Relaxed structures: P63/mmc LiNbO2(0001) on Aea2 Si2CN4(100)

10 cells of LiNbO2(0001) on 2 of Si2CN4(100), with [41-50] along [011]; the film is strained by −3.6% and −3.8% in the plane and +1.4% along its normal. The learned potential PET-MAD placed the film on the substrate, for up to three pairs of terminations. DFT then relaxed up to 6 Å on each side of the interface, with the rest of the substrate held and the rest of the film rigid, and the same atoms of each slab alone.

The interface (14 C, 40 Li, 56 N, 40 Nb, 80 O and 28 Si atoms), relaxed in r2SCAN+rVV10:
258
Lattice="-2.4176 6.9684 0 -9.6703 0 0 0 0 53.76" pbc="T T F"
N -10.403 2.68 6.977
N -5.568 2.68 6.977
N -7.784 0.836 7.402
N -2.949 0.836 7.402
C -9.958 6.603 7.433
C -5.122 6.603 7.433
Si -7.058 2.332 7.471
Si -2.223 2.332 7.471
N -9.822 5.425 7.464
N -4.987 5.425 7.464
Si -9.692 3.79 7.993
Si -4.857 3.79 7.993
N -8.007 3.497 8.269
N -3.172 3.497 8.269
N -10.408 3.741 9.609
N -5.573 3.741 9.609
Si -7.252 4.102 9.728
Si -2.417 4.102 9.728
N -7.523 5.763 9.911
N -2.688 5.763 9.911
C -7.47 6.93 10.21
C -2.635 6.93 10.21
N -9.898 1.131 10.496
N -5.063 1.131 10.496
Si -9.666 2.788 10.836
Si -4.831 2.788 10.836
N -7.998 3.189 10.995
N -3.163 3.189 10.995
N -10.407 3.167 12.347
N -5.572 3.167 12.347
Si -7.247 2.816 12.501
Si -2.412 2.816 12.501
N -7.527 1.196 12.886
N -2.692 1.196 12.886
C -7.495 0 13.027
C -2.66 0 13.027
N -9.944 5.772 13.168
N -5.109 5.772 13.168
Si -9.665 4.153 13.553
Si -4.83 4.153 13.553
N -7.989 3.801 13.707
N -3.154 3.801 13.707
N -10.407 3.801 15.07
N -5.572 3.801 15.07
Si -7.247 4.153 15.225
Si -2.412 4.153 15.225
N -7.527 5.772 15.609
N -2.692 5.772 15.609
C -5.077 0 15.75
C -0.242 0 15.75
N -9.944 1.196 15.891
N -5.109 1.196 15.891
Si -9.665 2.816 16.276
Si -4.83 2.816 16.276
N -7.989 3.167 16.43
N -3.154 3.167 16.43
N -10.407 3.167 17.794
N -5.572 3.167 17.794
Si -7.247 2.816 17.948
Si -2.412 2.816 17.948
N -7.527 1.196 18.332
N -2.692 1.196 18.332
C -7.495 0 18.474
C -2.66 0 18.474
N -9.944 5.772 18.615
N -5.109 5.772 18.615
Si -9.665 4.153 18.999
Si -4.83 4.153 18.999
N -7.989 3.801 19.154
N -3.154 3.801 19.154
N -10.416 3.787 20.507
N -5.581 3.769 20.503
Si -7.25 4.172 20.669
Si -2.417 4.173 20.669
N -7.44 5.835 21.003
N -2.708 5.807 21.049
C -5.081 0.027 21.311
C -0.232 0.023 21.282
N -9.915 1.202 21.536
N -5.181 1.189 21.64
Si -4.853 2.845 21.764
Si -9.668 2.873 21.775
N -7.989 3.225 21.898
N -3.169 3.188 21.88
N -10.425 3.39 23.234
N -5.611 3.483 23.219
Si -2.414 3.082 23.454
Si -7.315 3.162 23.512
N -9.911 6.159 23.64
C -7.438 0.37 23.87
N -2.659 1.429 23.952
Si -4.649 4.541 24.094
C -2.725 0.272 24.186
N -7.434 1.561 24.172
Si -9.655 4.571 24.337
N -3.145 4.153 24.528
N -5.263 6.048 24.504
N -8.022 4.221 24.574
Li -7.502 1.802 26.352
Li -2.669 4.708 26.383
Li -7.654 4.771 26.404
Li -10.05 3.242 26.523
Li -5.21 6.219 26.545
O -9.194 1.927 27.537
O -6.83 3.307 27.538
O -1.943 3.335 27.547
O -4.37 4.739 27.524
O -6.793 6.077 27.537
O -6.813 0.531 27.577
O -1.971 0.514 27.59
O -4.383 1.914 27.619
O -9.216 4.681 27.572
O -11.644 6.07 27.599
Nb -8.418 0.504 28.868
Nb -3.585 0.523 28.882
Nb -5.984 1.918 28.867
Nb -1.16 1.91 28.872
Nb -8.412 3.303 28.906
Nb -3.576 3.303 28.855
Nb -10.816 4.703 28.905
Nb -5.988 4.689 28.875
Nb -8.415 6.106 28.867
Nb -3.577 6.103 28.898
O -6.803 0.526 30.223
O -1.973 0.525 30.239
O -9.223 1.905 30.237
O -4.384 1.923 30.225
O -6.792 3.304 30.238
O -1.969 3.303 30.234
O -9.205 4.71 30.249
O -4.38 4.694 30.23
O -11.634 6.099 30.248
O -6.803 6.091 30.229
Li -5.192 0.518 31.501
Li -0.354 0.522 31.507
Li -7.606 1.909 31.503
Li -2.771 1.917 31.501
Li -10.028 3.303 31.508
Li -5.188 3.308 31.501
Li -7.604 4.705 31.504
Li -2.775 4.695 31.504
Li -10.023 6.098 31.508
Li -5.194 6.093 31.503
O -8.413 0.519 32.786
O -3.578 0.519 32.786
O -5.995 1.913 32.786
O -1.16 1.913 32.786
O -8.413 3.306 32.786
O -3.578 3.306 32.786
O -10.83 4.7 32.786
O -5.995 4.7 32.786
O -8.413 6.094 32.786
O -3.578 6.094 32.786
Nb -6.802 0.521 34.138
Nb -1.966 0.521 34.138
Nb -9.219 1.914 34.138
Nb -4.384 1.914 34.138
Nb -6.802 3.308 34.138
Nb -1.967 3.308 34.138
Nb -9.219 4.702 34.138
Nb -4.384 4.702 34.138
Nb -11.637 6.095 34.138
Nb -6.802 6.095 34.138
O -8.412 0.521 35.489
O -3.577 0.521 35.489
O -5.995 1.914 35.489
O -1.16 1.914 35.489
O -8.412 3.308 35.489
O -3.577 3.308 35.489
O -10.83 4.702 35.489
O -5.995 4.702 35.489
O -8.412 6.095 35.489
O -3.577 6.095 35.489
Li -5.19 0.52 36.766
Li -0.355 0.52 36.766
Li -7.608 1.914 36.766
Li -2.773 1.914 36.766
Li -10.025 3.308 36.766
Li -5.19 3.308 36.766
Li -7.608 4.701 36.766
Li -2.773 4.701 36.766
Li -10.025 6.095 36.766
Li -5.19 6.095 36.766
O -6.803 0.521 38.045
O -1.968 0.521 38.045
O -9.221 1.914 38.045
O -4.386 1.914 38.045
O -6.803 3.308 38.045
O -1.968 3.308 38.045
O -9.221 4.702 38.045
O -4.386 4.702 38.045
O -11.639 6.095 38.045
O -6.803 6.095 38.045
Nb -8.415 0.522 39.395
Nb -3.58 0.522 39.395
Nb -5.998 1.915 39.395
Nb -1.163 1.915 39.395
Nb -8.415 3.309 39.395
Nb -3.58 3.309 39.395
Nb -10.833 4.703 39.395
Nb -5.998 4.703 39.395
Nb -8.415 6.096 39.395
Nb -3.58 6.096 39.395
O -6.803 0.52 40.745
O -1.968 0.52 40.745
O -9.22 1.914 40.745
O -4.385 1.914 40.745
O -6.803 3.308 40.745
O -1.968 3.308 40.745
O -9.22 4.701 40.745
O -4.385 4.701 40.745
O -11.638 6.095 40.745
O -6.803 6.095 40.745
Li -5.196 0.515 42.024
Li -0.357 0.526 42.022
Li -7.613 1.908 42.024
Li -2.775 1.92 42.022
Li -10.031 3.302 42.024
Li -5.192 3.313 42.022
Li -7.61 4.707 42.022
Li -2.778 4.696 42.024
Li -10.027 6.101 42.022
Li -5.196 6.089 42.024
O -8.408 0.529 43.294
O -3.585 0.507 43.268
O -6.003 1.901 43.268
O -1.155 1.923 43.294
O -8.42 3.294 43.268
O -3.573 3.316 43.294
O -10.838 4.688 43.268
O -5.99 4.71 43.294
O -8.408 6.104 43.294
O -3.585 6.082 43.268
Nb -1.972 0.513 44.611
Nb -4.39 1.907 44.611
Nb -6.807 3.3 44.611
Nb -9.225 4.694 44.611
Nb -11.643 6.088 44.611
Nb -6.798 0.528 44.659
Nb -9.216 1.922 44.659
Nb -1.963 3.316 44.659
Nb -4.38 4.709 44.659
Nb -6.798 6.103 44.659
O -3.572 0.53 45.948
O -5.989 1.924 45.948
O -8.407 3.318 45.948
O -10.825 4.712 45.948
O -3.572 6.105 45.948
O -8.423 0.505 46.009
O -1.17 1.899 46.009
O -3.588 3.292 46.009
O -6.005 4.686 46.009
O -8.423 6.08 46.009
Li -0.377 0.486 46.879
Li -2.794 1.88 46.879
Li -5.212 3.273 46.879
Li -7.629 4.667 46.879
Li -10.047 6.061 46.879

The strained slab of P63/mmc LiNbO2(0001) alone (40 Li, 40 Nb and 80 O atoms), relaxed in r2SCAN+rVV10:
160
Lattice="-2.4176 6.9684 0 -9.6703 0 0 0 0 33.6" pbc="T T F"
Li -5.238 0.5 6.639
Li -7.655 1.894 6.639
Li -10.073 3.287 6.639
Li -2.82 4.681 6.639
Li -5.238 6.075 6.639
O -6.85 0.499 7.535
O -9.267 1.893 7.535
O -2.014 3.286 7.535
O -4.432 4.68 7.535
O -6.849 6.074 7.535
O -2.037 0.461 7.602
O -4.454 1.854 7.602
O -6.872 3.248 7.602
O -9.289 4.642 7.602
O -11.707 6.035 7.602
Nb -8.477 0.47 8.898
Nb -3.636 0.482 8.94
Nb -6.053 1.875 8.94
Nb -1.225 1.864 8.898
Nb -8.471 3.269 8.94
Nb -3.642 3.257 8.898
Nb -10.889 4.663 8.94
Nb -6.06 4.651 8.898
Nb -8.477 6.045 8.898
Nb -3.636 6.056 8.94
O -6.868 0.467 10.265
O -2.022 0.486 10.282
O -9.286 1.861 10.265
O -4.44 1.879 10.282
O -6.857 3.273 10.282
O -2.033 3.254 10.265
O -4.45 4.648 10.265
O -9.275 4.667 10.282
O -6.868 6.042 10.265
O -11.692 6.06 10.282
Li -5.253 0.471 11.552
Li -0.413 0.481 11.552
Li -7.671 1.864 11.552
Li -2.83 1.874 11.552
Li -10.089 3.258 11.552
Li -5.248 3.268 11.552
Li -7.665 4.662 11.552
Li -2.836 4.652 11.552
Li -5.254 6.045 11.552
Li -10.083 6.055 11.552
O -8.474 0.475 12.82
O -3.639 0.475 12.82
O -6.056 1.869 12.82
O -1.221 1.869 12.82
O -8.474 3.262 12.82
O -3.639 3.262 12.82
O -10.892 4.656 12.82
O -6.056 4.656 12.82
O -8.474 6.05 12.82
O -3.639 6.05 12.82
Nb -6.863 0.477 14.172
Nb -2.028 0.477 14.172
Nb -9.28 1.87 14.172
Nb -4.445 1.87 14.172
Nb -6.863 3.264 14.172
Nb -2.028 3.264 14.172
Nb -9.28 4.658 14.172
Nb -4.445 4.658 14.172
Nb -11.698 6.051 14.172
Nb -6.863 6.051 14.172
O -8.473 0.477 15.523
O -3.638 0.477 15.523
O -6.056 1.87 15.523
O -1.221 1.87 15.523
O -8.473 3.264 15.523
O -3.638 3.264 15.523
O -10.891 4.658 15.523
O -6.056 4.658 15.523
O -8.473 6.051 15.523
O -3.638 6.051 15.523
Li -5.252 0.476 16.8
Li -0.416 0.476 16.8
Li -7.669 1.87 16.8
Li -2.834 1.87 16.8
Li -10.087 3.264 16.8
Li -5.252 3.264 16.8
Li -7.669 4.657 16.8
Li -2.834 4.657 16.8
Li -10.087 6.051 16.8
Li -5.252 6.051 16.8
O -6.864 0.477 18.08
O -2.029 0.477 18.08
O -9.282 1.87 18.08
O -4.447 1.87 18.08
O -6.864 3.264 18.08
O -2.029 3.264 18.08
O -9.282 4.658 18.08
O -4.447 4.658 18.08
O -11.7 6.051 18.08
O -6.864 6.051 18.08
Nb -8.476 0.478 19.43
Nb -3.641 0.478 19.43
Nb -6.059 1.871 19.43
Nb -1.224 1.871 19.43
Nb -8.476 3.265 19.43
Nb -3.641 3.265 19.43
Nb -10.894 4.659 19.43
Nb -6.059 4.659 19.43
Nb -8.476 6.052 19.43
Nb -3.641 6.052 19.43
O -6.864 0.476 20.779
O -2.029 0.476 20.779
O -9.282 1.87 20.779
O -4.446 1.87 20.779
O -6.864 3.263 20.779
O -2.029 3.263 20.779
O -9.282 4.657 20.779
O -4.446 4.657 20.779
O -11.699 6.051 20.779
O -6.864 6.051 20.779
Li -5.257 0.471 22.058
Li -0.418 0.482 22.056
Li -7.674 1.864 22.058
Li -2.836 1.876 22.056
Li -10.092 3.258 22.058
Li -5.253 3.269 22.056
Li -7.671 4.663 22.056
Li -2.839 4.652 22.058
Li -5.257 6.045 22.058
Li -10.088 6.057 22.056
O -8.469 0.485 23.329
O -3.646 0.463 23.303
O -6.064 1.857 23.303
O -1.216 1.879 23.329
O -8.481 3.25 23.303
O -3.634 3.272 23.329
O -10.899 4.644 23.303
O -6.051 4.666 23.329
O -3.646 6.037 23.303
O -8.469 6.06 23.329
Nb -2.033 0.469 24.646
Nb -4.451 1.863 24.646
Nb -6.869 3.256 24.646
Nb -9.286 4.65 24.646
Nb -11.704 6.044 24.646
Nb -6.859 0.484 24.694
Nb -9.277 1.878 24.694
Nb -2.024 3.272 24.694
Nb -4.442 4.665 24.694
Nb -6.859 6.059 24.694
O -8.484 0.461 26.044
O -3.633 0.486 25.983
O -6.051 1.88 25.983
O -1.231 1.855 26.044
O -3.649 3.248 26.044
O -8.468 3.274 25.983
O -6.066 4.642 26.044
O -10.886 4.668 25.983
O -8.484 6.036 26.044
O -3.633 6.061 25.983
Li -0.438 0.442 26.914
Li -2.855 1.836 26.914
Li -5.273 3.229 26.914
Li -7.69 4.623 26.914
Li -10.108 6.017 26.914
